Relaxed structures from a DFT study of SiMe3(NEt2) adsorbed on Si(100)-(2×1), with one OH and one H on each dimer, and every OH on the same side of the row

They can include metastable forms and reference structures, such as a clean host or a free molecule. Learned potentials proposed many of the starting structures, and made any amorphous part.

A slab (C7H43NO4Si57), relaxed in r2SCAN+rVV10 with the first 32 atoms held:
112
Lattice="10.8715 0 0 0 10.8715 0 0 0 32" pbc="T T F"
H 0.806 0.806 5.006
H 6.239 0.804 5
H 1.912 1.912 5.006
H 7.35 1.914 5
H 3.524 3.524 5.006
H 8.957 3.522 5
H 4.63 4.63 5.006
H 10.068 4.632 5
H 0.804 6.239 5
H 6.242 6.242 5.006
H 7.348 7.348 5.006
H 1.914 7.35 5
H 3.522 8.957 5
H 8.959 8.959 5.006
H 4.632 10.068 5
H 10.066 10.066 5.006
Si 0 0 5.928
Si 5.436 0 5.928
Si 2.718 2.718 5.928
Si 8.154 2.718 5.928
Si 0 5.436 5.928
Si 5.436 5.436 5.928
Si 2.718 8.154 5.928
Si 8.154 8.154 5.928
Si 4.077 1.359 7.287
Si 9.513 1.359 7.287
Si 1.359 4.077 7.287
Si 6.795 4.077 7.287
Si 4.077 6.795 7.287
Si 9.513 6.795 7.287
Si 1.359 9.513 7.287
Si 6.795 9.513 7.287
Si 8.134 0.025 8.644
Si 5.464 2.704 8.643
Si 10.846 2.738 8.643
Si 8.165 5.412 8.645
Si 2.698 5.462 8.644
Si 0.029 8.139 8.645
Si 5.41 8.174 8.645
Si 2.736 10.839 8.642
Si 1.347 1.343 9.915
Si 4.091 4.093 9.922
Si 6.775 6.783 9.93
Si 9.523 9.525 9.923
Si 6.801 1.366 10.078
Si 9.504 4.073 10.075
Si 1.371 6.806 10.081
Si 4.068 9.501 10.084
Si 2.748 2.685 11.188
Si 8.177 8.128 11.205
Si 10.869 0.005 11.277
Si 5.418 5.448 11.296
Si 0.005 5.435 11.445
Si 8.156 2.718 11.495
Si 2.728 8.143 11.516
Si 5.437 10.867 11.453
Si 1.449 3.982 12.618
Si 4.015 1.418 12.705
Si 6.725 4.142 12.75
Si 9.452 6.851 12.707
Si 6.872 9.418 12.651
Si 9.577 1.304 12.783
Si 4.131 6.723 12.837
Si 1.294 9.582 12.753
Si 2.221 0.522 13.935
Si 0.538 2.261 13.937
Si 4.924 3.201 13.939
Si 7.67 5.939 13.941
Si 10.349 8.651 13.927
Si 8.617 10.337 13.921
Si 3.156 4.864 13.968
Si 5.981 7.68 13.969
H 2.615 0.198 15.339
H 5.279 2.786 15.332
H 8.082 5.584 15.333
H 10.654 8.275 15.34
O 2.433 5.031 15.438
O 0.2 2.815 15.469
O 5.665 8.228 15.512
O 7.99 10.608 15.453
H 0.793 3.538 15.725
H 2.35 7.895 15.727
H 6.232 8.965 15.773
H 8.511 0.295 16.036
H 5.386 5.303 16.276
H 2.884 5.393 16.268
C 2.408 8.352 16.719
H 3.398 8.8 16.814
H 1.675 9.162 16.75
H 0.239 5.863 16.882
C 5.607 5.321 17.346
H 6.614 5.724 17.464
H 5.615 4.291 17.708
H 4.715 7.216 17.71
C 0.325 6.395 17.832
H 10.466 7.209 17.815
H 3.5 3.718 17.898
N 3.206 5.793 17.885
H 1.851 4.234 18.12
C 4.609 6.196 18.084
Si 2.034 7.109 18.055
C 2.879 4.458 18.413
H 0.037 5.715 18.637
H 4.86 6.223 19.154
C 2.165 7.96 19.72
H 1.524 8.846 19.738
C 3.029 4.289 19.92
H 3.187 8.296 19.916
H 2.75 3.274 20.209
H 4.056 4.453 20.248
H 2.386 4.984 20.464
H 1.861 7.315 20.546

A slab (C7H43NO4Si57), relaxed in r2SCAN+rVV10 with the first 32 atoms held:
112
Lattice="10.8715 0 0 0 10.8715 0 0 0 32" pbc="T T F"
H 0.806 0.806 5.006
H 6.239 0.804 5
H 1.912 1.912 5.006
H 7.35 1.914 5
H 3.524 3.524 5.006
H 8.957 3.522 5
H 4.63 4.63 5.006
H 10.068 4.632 5
H 0.804 6.239 5
H 6.242 6.242 5.006
H 7.348 7.348 5.006
H 1.914 7.35 5
H 3.522 8.957 5
H 8.959 8.959 5.006
H 4.632 10.068 5
H 10.066 10.066 5.006
Si 0 0 5.928
Si 5.436 0 5.928
Si 2.718 2.718 5.928
Si 8.154 2.718 5.928
Si 0 5.436 5.928
Si 5.436 5.436 5.928
Si 2.718 8.154 5.928
Si 8.154 8.154 5.928
Si 4.077 1.359 7.287
Si 9.513 1.359 7.287
Si 1.359 4.077 7.287
Si 6.795 4.077 7.287
Si 4.077 6.795 7.287
Si 9.513 6.795 7.287
Si 1.359 9.513 7.287
Si 6.795 9.513 7.287
Si 8.133 0.025 8.645
Si 5.463 2.706 8.643
Si 10.845 2.74 8.643
Si 8.165 5.411 8.645
Si 2.697 5.462 8.645
Si 0.03 8.138 8.643
Si 5.411 8.174 8.645
Si 2.735 10.839 8.641
Si 1.347 1.343 9.913
Si 4.09 4.093 9.925
Si 6.775 6.782 9.931
Si 9.526 9.524 9.921
Si 6.801 1.37 10.077
Si 9.503 4.075 10.077
Si 1.368 6.805 10.083
Si 4.067 9.501 10.082
Si 2.747 2.683 11.19
Si 8.186 8.122 11.203
Si 10.867 0.008 11.275
Si 5.414 5.452 11.298
Si 5.436 0 11.447
Si 8.154 2.721 11.498
Si 0.002 5.435 11.451
Si 2.726 8.144 11.514
Si 1.448 3.98 12.619
Si 6.881 9.426 12.63
Si 4.014 1.416 12.709
Si 9.453 6.851 12.723
Si 1.292 9.584 12.746
Si 9.578 1.306 12.786
Si 6.721 4.148 12.751
Si 4.125 6.726 12.84
Si 2.221 0.515 13.939
Si 0.539 2.259 13.941
Si 4.921 3.204 13.938
Si 7.653 5.949 13.947
Si 10.359 8.655 13.936
Si 8.618 10.335 13.919
Si 3.146 4.865 13.975
Si 5.98 7.705 13.951
H 2.606 0.173 15.343
H 5.288 2.776 15.325
O 2.417 5.027 15.444
H 8.034 5.598 15.351
H 10.684 8.295 15.35
O 7.967 10.599 15.442
O 0.2 2.814 15.473
O 5.677 8.296 15.482
H 0.777 3.553 15.721
H 6.247 9.038 15.722
H 3.09 7.824 15.837
H 8.502 0.238 16.057
H 2.893 5.391 16.262
H 5.285 6.124 16.436
H 1.623 7.468 16.759
C 2.611 7.926 16.813
H 4.984 4.45 16.874
H 2.487 8.994 17.009
H 2.871 2.868 17.166
C 5.014 5.468 17.269
H 0.619 5.135 17.557
N 3.651 5.828 17.697
H 7.069 5.369 17.915
C 3.457 7.283 17.9
H 4.436 7.766 17.934
C 3.088 3.006 18.228
C 6.085 5.563 18.347
H 4.124 2.707 18.402
C 0.952 5.198 18.595
H 2.45 2.316 18.787
Si 2.759 4.758 18.775
H 6.11 6.557 18.798
H 0.747 6.212 18.947
H 2.991 7.464 18.877
H 5.914 4.835 19.141
H 0.337 4.517 19.188
C 3.231 4.965 20.577
H 4.243 4.616 20.783
H 3.167 6.008 20.896
H 2.548 4.391 21.209

A slab (C7H43NO4Si57), relaxed in r2SCAN+rVV10 with the first 32 atoms held:
112
Lattice="10.8715 0 0 0 10.8715 0 0 0 32" pbc="T T F"
H 0.806 0.806 5.006
H 6.239 0.804 5
H 1.912 1.912 5.006
H 7.35 1.914 5
H 3.524 3.524 5.006
H 8.957 3.522 5
H 4.63 4.63 5.006
H 10.068 4.632 5
H 0.804 6.239 5
H 6.242 6.242 5.006
H 7.348 7.348 5.006
H 1.914 7.35 5
H 3.522 8.957 5
H 8.959 8.959 5.006
H 4.632 10.068 5
H 10.066 10.066 5.006
Si 0 0 5.928
Si 5.436 0 5.928
Si 2.718 2.718 5.928
Si 8.154 2.718 5.928
Si 0 5.436 5.928
Si 5.436 5.436 5.928
Si 2.718 8.154 5.928
Si 8.154 8.154 5.928
Si 4.077 1.359 7.287
Si 9.513 1.359 7.287
Si 1.359 4.077 7.287
Si 6.795 4.077 7.287
Si 4.077 6.795 7.287
Si 9.513 6.795 7.287
Si 1.359 9.513 7.287
Si 6.795 9.513 7.287
Si 8.134 0.025 8.644
Si 5.463 2.707 8.643
Si 10.846 2.739 8.643
Si 8.165 5.411 8.645
Si 2.697 5.462 8.645
Si 0.031 8.138 8.643
Si 5.411 8.173 8.645
Si 2.735 10.839 8.642
Si 1.348 1.343 9.913
Si 4.09 4.094 9.925
Si 6.776 6.782 9.93
Si 9.528 9.524 9.92
Si 6.802 1.371 10.076
Si 9.504 4.075 10.077
Si 1.37 6.805 10.083
Si 4.068 9.5 10.082
Si 2.748 2.683 11.189
Si 8.189 8.122 11.2
Si 10.868 0.008 11.276
Si 5.414 5.452 11.299
Si 5.437 0 11.444
Si 8.156 2.721 11.497
Si 0.004 5.435 11.451
Si 2.728 8.142 11.516
Si 1.45 3.98 12.619
Si 6.884 9.426 12.624
Si 4.016 1.415 12.707
Si 6.723 4.148 12.749
Si 9.455 6.851 12.721
Si 1.294 9.583 12.747
Si 9.579 1.306 12.786
Si 4.127 6.726 12.845
Si 2.222 0.516 13.938
Si 0.541 2.259 13.941
Si 4.925 3.201 13.936
Si 7.657 5.949 13.945
Si 5.986 7.708 13.95
Si 10.359 8.655 13.935
Si 8.618 10.334 13.916
Si 3.15 4.86 13.976
H 2.609 0.176 15.342
H 5.292 2.772 15.322
H 8.041 5.598 15.347
H 10.681 8.294 15.35
O 7.962 10.595 15.438
O 0.204 2.814 15.473
O 2.428 5.01 15.45
O 5.695 8.308 15.479
H 0.787 3.548 15.723
H 6.269 9.052 15.709
H 3.099 7.795 15.761
H 8.496 0.229 16.057
H 2.911 5.381 16.261
H 5.292 6.093 16.35
H 1.648 7.458 16.715
C 2.635 7.921 16.742
H 5.018 4.443 16.885
H 2.51 8.993 16.911
H 2.914 2.877 17.242
C 5.05 5.481 17.225
H 0.662 5.127 17.616
N 3.696 5.852 17.671
H 7.123 5.427 17.814
C 3.499 7.311 17.834
H 4.476 7.8 17.836
C 3.149 3.045 18.296
C 6.151 5.643 18.263
H 4.188 2.749 18.46
C 1.019 5.242 18.642
H 6.186 6.661 18.655
Si 2.83 4.812 18.798
H 3.049 7.519 18.812
H 2.522 2.373 18.886
H 0.819 6.272 18.948
H 6.008 4.96 19.103
H 0.419 4.59 19.281
C 3.341 5.069 20.583
H 4.364 4.741 20.772
H 3.268 6.118 20.88
H 2.683 4.497 21.244

A slab (C7H43NO4Si57), relaxed in r2SCAN+rVV10 with the first 32 atoms held:
112
Lattice="10.8715 0 0 0 10.8715 0 0 0 32" pbc="T T F"
H 0.806 0.806 5.006
H 6.239 0.804 5
H 1.912 1.912 5.006
H 7.35 1.914 5
H 3.524 3.524 5.006
H 8.957 3.522 5
H 4.63 4.63 5.006
H 10.068 4.632 5
H 0.804 6.239 5
H 6.242 6.242 5.006
H 7.348 7.348 5.006
H 1.914 7.35 5
H 3.522 8.957 5
H 8.959 8.959 5.006
H 4.632 10.068 5
H 10.066 10.066 5.006
Si 0 0 5.928
Si 5.436 0 5.928
Si 2.718 2.718 5.928
Si 8.154 2.718 5.928
Si 0 5.436 5.928
Si 5.436 5.436 5.928
Si 2.718 8.154 5.928
Si 8.154 8.154 5.928
Si 4.077 1.359 7.287
Si 9.513 1.359 7.287
Si 1.359 4.077 7.287
Si 6.795 4.077 7.287
Si 4.077 6.795 7.287
Si 9.513 6.795 7.287
Si 1.359 9.513 7.287
Si 6.795 9.513 7.287
Si 8.132 0.025 8.642
Si 5.458 2.7 8.643
Si 10.847 2.741 8.644
Si 8.174 5.411 8.645
Si 2.695 5.459 8.643
Si 0.024 8.133 8.643
Si 5.413 8.174 8.643
Si 2.736 10.849 8.645
Si 1.35 1.357 9.924
Si 4.076 4.08 9.922
Si 6.789 6.787 9.923
Si 9.516 9.518 9.918
Si 6.801 1.367 10.076
Si 9.513 4.077 10.083
Si 1.358 6.794 10.079
Si 4.072 9.507 10.076
Si 2.725 2.706 11.231
Si 8.174 8.136 11.223
Si 5.434 5.429 11.255
Si -0.001 10.867 11.255
Si 8.161 2.717 11.489
Si 0.004 5.433 11.48
Si 2.718 8.144 11.481
Si 5.443 10.868 11.454
Si 4.017 1.414 12.707
Si 1.433 3.993 12.715
Si 6.733 4.147 12.738
Si 4.135 6.715 12.746
Si 9.448 6.862 12.731
Si 6.875 9.434 12.676
Si 1.291 9.572 12.73
Si 9.58 1.284 12.754
Si 2.235 0.489 13.929
Si 4.937 3.2 13.925
Si 7.638 5.964 13.935
Si 5.926 7.681 13.927
Si 10.366 8.658 13.947
Si 0.525 2.198 13.951
Si 3.215 4.898 13.958
Si 8.629 10.352 13.951
H 2.607 0.133 15.332
H 5.275 2.801 15.324
H 7.99 5.626 15.343
H 10.745 8.289 15.345
O 5.432 8.161 15.442
O 0.074 2.589 15.505
O 2.679 5.206 15.508
O 8.048 10.685 15.474
H 5.978 8.845 15.846
H 8.367 0.612 15.909
H 7.912 3.065 15.885
H 0.673 3.182 15.973
H 3.334 5.577 16.11
H 9.736 4.581 16.399
H 5.76 5.314 16.437
H 10.182 6.217 16.811
C 7.83 2.791 16.94
H 7.058 2.022 17.032
H 8.809 8.001 16.954
C 9.877 5.256 17.246
H 8.789 2.37 17.255
H 7.113 7.641 17.28
C 5.711 4.972 17.474
H 4.915 4.227 17.561
H 1.079 4.711 17.592
C 8.076 7.85 17.748
N 8.611 5.425 17.94
Si 7.358 4.243 18.023
C 0.127 4.723 18.134
H 5.438 5.831 18.094
H 8 8.784 18.311
H 10.773 3.71 18.474
C 8.466 6.686 18.654
H 0.264 5.349 19.018
H 9.399 6.922 19.184
H 7.706 6.57 19.435
H 6.29 2.91 19.832
C 7.117 3.623 19.775
H 8.018 3.123 20.139
H 6.891 4.437 20.468
